Relaxed point defects in MgAg6Al3 (P21/m)

Each is one defect in a periodic cell, named by the atoms that it adds and removes. Nearby atoms may have rearranged, and its site needn't be the most stable one. Unless it was free, the lattice is the bulk crystal's, which may come from another functional.

One interstitial H atom (Ag24Al12HMg4), relaxed in r2SCAN with the lattice free:
41
Lattice="0 8.4451 0 8.6121 -12.6677 0.3394 -7.4975 16.8902 -9.4907" pbc="T T T"
Al -5.37 13.723 -9.279
Al -5.389 17.945 -9.28
Ag -3.578 11.616 -8.415
Ag -3.578 15.829 -8.415
Ag 0.569 5.277 -8.316
Ag 0.583 9.5 -8.286
Al -1.997 9.5 -7.544
Al -2.006 13.723 -7.538
Ag 2.287 3.171 -7.191
Ag 2.287 7.384 -7.191
Ag -4.604 13.723 -6.58
Ag -4.582 17.945 -6.579
Ag -0.541 7.385 -6.541
Ag -0.541 11.615 -6.541
Al -3.164 11.613 -5.67
Al -3.164 15.832 -5.67
Mg 1.22 5.277 -5.542
Mg 1.2 9.5 -5.516
Ag -1.686 9.5 -4.817
Ag -1.727 13.723 -4.812
Ag 2.813 -1.053 -4.357
Ag 2.813 3.163 -4.357
H 0.049 5.277 -3.762
Mg -0.055 3.106 -3.649
Mg -0.055 7.449 -3.649
Al 4.29 -3.168 -3.494
Al 4.288 1.055 -3.486
Ag 5.728 -5.279 -2.582
Ag 5.728 -1.056 -2.582
Ag 1.684 1.055 -2.6
Ag 1.717 5.277 -2.562
Ag -1.147 9.5 -1.972
Ag -1.2 5.277 -1.894
Al 3.142 -1.055 -1.615
Al 3.142 3.165 -1.615
Ag 0.561 3.169 -0.85
Ag 0.561 7.385 -0.85
Ag 4.731 -3.168 -0.74
Ag 4.689 1.055 -0.732
Al 6.515 -5.265 0.132
Al 6.515 -1.07 0.132

One Mg vacancy (Ag36Al18Mg5), relaxed in r2SCAN:
59
Lattice="-8.5301 -4.2632 -0.2305 -8.5301 8.5263 -0.2305 9.7495 -25.579 -8.9094" pbc="T T T"
Al -5.254 -20.267 -9.174
Al 3.299 -24.5 -8.955
Al 3.299 -20.263 -8.926
Ag 0.664 -24.506 -8.315
Ag -3.439 -22.389 -8.332
Ag 0.669 -20.255 -8.292
Ag -3.463 -18.114 -8.342
Ag 0.662 -16.009 -8.275
Ag 5.104 -22.402 -8.096
Al -1.901 -20.248 -7.512
Ag -6.196 -18.116 -7.425
Al -1.859 -16.008 -7.357
Al 6.653 -20.251 -7.26
Ag 2.351 -22.393 -7.208
Ag 2.389 -18.128 -7.191
Ag -9.006 -13.855 -6.751
Ag -0.441 -18.138 -6.568
Ag -0.476 -13.856 -6.568
Ag -4.456 -16.001 -6.498
Ag -4.42 -11.786 -6.468
Ag 4.076 -15.933 -6.246
Mg -7.263 -11.733 -5.737
Al -2.959 -18.016 -5.552
Al -3.096 -9.587 -5.595
Ag 1.166 -15.978 -5.455
Al -2.965 -13.989 -5.542
Mg 1.227 -11.737 -5.51
Ag -1.652 -11.753 -4.769
Ag -1.603 -7.442 -4.791
Ag -5.671 -13.887 -4.609
Ag -5.732 -9.569 -4.602
Ag -5.677 -5.334 -4.597
Mg -8.641 -9.432 -3.984
Mg -8.617 -5.472 -3.962
Al -4.1 -3.209 -3.792
Al -4.292 -11.7 -3.743
Al -4.233 -7.486 -3.749
Mg -0.015 -9.613 -3.638
Ag -11.391 -5.3 -3.081
Ag -2.824 -9.619 -2.855
Ag -2.855 -5.35 -2.853
Ag -6.876 -7.474 -2.823
Ag -6.778 -3.22 -2.849
Ag 1.634 -7.425 -2.637
Ag -9.607 -3.216 -2.191
Ag -9.669 1.064 -2.211
Al -13.943 -1.079 -2.098
Ag -1.206 -3.196 -1.975
Al -5.434 -5.359 -1.859
Al -5.442 -1.027 -1.886
Ag -12.384 1.057 -1.239
Ag -7.998 -5.356 -1.112
Ag -7.976 -1.069 -1.084
Ag -8.01 3.213 -1.126
Ag -3.92 -3.195 -1.041
Ag -3.818 1.059 -0.972
Al -10.596 -1.079 -0.427
Al -10.615 3.199 -0.414
Al -2.09 -1.07 -0.197

One Ag vacancy (Ag35Al18Mg6), relaxed in r2SCAN:
59
Lattice="-8.5301 -4.2632 -0.2305 -8.5301 8.5263 -0.2305 9.7495 -25.579 -8.9094" pbc="T T T"
Al -5.154 -20.257 -9.037
Al 3.292 -24.501 -8.933
Al 3.256 -20.257 -8.924
Ag -3.438 -22.394 -8.353
Ag -3.454 -18.113 -8.356
Ag 0.669 -24.525 -8.294
Ag 0.559 -20.248 -8.301
Ag 0.741 -15.987 -8.247
Ag 5.075 -22.381 -8.12
Al -1.859 -15.973 -7.518
Al -2.045 -20.238 -7.448
Ag -6.1 -18.143 -7.366
Al 6.652 -20.287 -7.288
Ag 2.319 -22.369 -7.192
Ag 2.412 -18.115 -7.152
Ag -9.053 -13.846 -6.772
Ag -0.454 -18.121 -6.527
Ag -4.44 -15.97 -6.49
Ag -0.407 -13.871 -6.514
Ag -4.437 -11.741 -6.494
Al -3.227 -18.246 -5.691
Mg -7.287 -11.736 -5.749
Al -3.222 -9.464 -5.681
Al -3.016 -13.86 -5.597
Mg 1.381 -15.995 -5.499
Mg 1.236 -11.707 -5.503
Ag -1.657 -16.064 -4.814
Ag -1.668 -11.657 -4.794
Ag -1.662 -7.456 -4.778
Ag -5.684 -13.865 -4.613
Ag -5.7 -9.626 -4.569
Ag -5.719 -5.292 -4.557
Mg -8.547 -9.601 -3.863
Al -4.294 -7.46 -3.887
Mg -8.592 -5.327 -3.873
Al -4.238 -11.742 -3.755
Al -4.234 -3.187 -3.737
Mg -0.029 -9.591 -3.617
Ag -11.368 -5.323 -3.079
Ag -2.865 -9.578 -2.89
Ag -2.855 -5.354 -2.908
Ag -6.839 -7.45 -2.827
Ag -6.848 -3.204 -2.802
Ag 1.695 -7.471 -2.601
Ag -9.663 -3.182 -2.165
Ag -9.661 1.05 -2.187
Al -13.963 -1.07 -2.095
Ag -1.13 -3.208 -1.99
Al -5.41 -5.311 -1.854
Al -5.41 -1.079 -1.889
Ag -12.428 1.065 -1.303
Ag -7.966 -5.33 -1.055
Ag -7.99 3.201 -1.076
Ag -3.83 -3.195 -0.996
Ag -7.938 -1.079 -1.047
Ag -3.88 1.061 -1.019
Al -10.617 3.165 -0.45
Al -10.594 -1.079 -0.427
Al -2.064 -1.03 -0.187

One Al vacancy (Ag36Al17Mg6), relaxed in r2SCAN:
59
Lattice="-8.5301 -4.2632 -0.2305 -8.5301 8.5263 -0.2305 9.7495 -25.579 -8.9094" pbc="T T T"
Al -5.231 -20.256 -9.154
Al 3.269 -20.257 -8.958
Al 3.305 -24.502 -8.942
Ag -3.466 -22.382 -8.364
Ag -3.453 -18.127 -8.354
Ag 0.683 -24.541 -8.277
Ag 0.642 -20.255 -8.288
Ag 0.644 -15.954 -8.306
Ag 5.12 -22.374 -8.119
Al -1.903 -20.267 -7.459
Al -1.901 -16.005 -7.503
Ag -6.144 -18.149 -7.367
Al 6.634 -20.221 -7.296
Ag 2.381 -22.389 -7.176
Ag 2.36 -18.088 -7.15
Ag -8.939 -13.862 -6.777
Ag -0.483 -13.854 -6.572
Ag -0.457 -18.117 -6.544
Ag -4.444 -15.979 -6.5
Ag -4.467 -11.719 -6.535
Ag 4.112 -16 -6.163
Mg -7.265 -11.693 -5.726
Al -3.05 -18.102 -5.628
Al -3.084 -13.832 -5.613
Al -3.016 -9.631 -5.64
Mg 1.261 -15.986 -5.496
Mg 1.302 -11.762 -5.48
Ag -1.634 -15.963 -4.777
Ag -1.553 -11.755 -4.792
Ag -1.707 -7.453 -4.764
Ag -5.695 -13.842 -4.585
Ag -5.575 -9.493 -4.55
Ag -5.562 -5.46 -4.535
Al -4.204 -11.698 -3.791
Mg -8.566 -9.591 -3.848
Mg -8.518 -5.364 -3.842
Al -4.28 -3.223 -3.749
Mg -0.075 -9.56 -3.633
Ag -11.378 -5.348 -3.105
Ag -2.945 -9.489 -2.944
Ag -2.924 -5.394 -2.924
Ag -6.756 -7.464 -2.801
Ag -6.903 -3.179 -2.841
Ag 1.696 -7.475 -2.603
Ag -9.706 -3.174 -2.207
Ag -9.696 1.072 -2.191
Al -13.974 -1.091 -2.086
Ag -1.118 -3.218 -1.96
Al -5.456 -5.275 -1.861
Al -5.421 -1.098 -1.865
Ag -12.496 1.076 -1.349
Ag -7.972 -1.062 -1.051
Ag -8 3.185 -1.055
Ag -8.004 -5.324 -1.043
Ag -3.832 -3.198 -0.994
Ag -3.88 1.058 -1.042
Al -10.637 -1.01 -0.51
Al -10.644 3.142 -0.479
Al -2.095 -1.049 -0.204
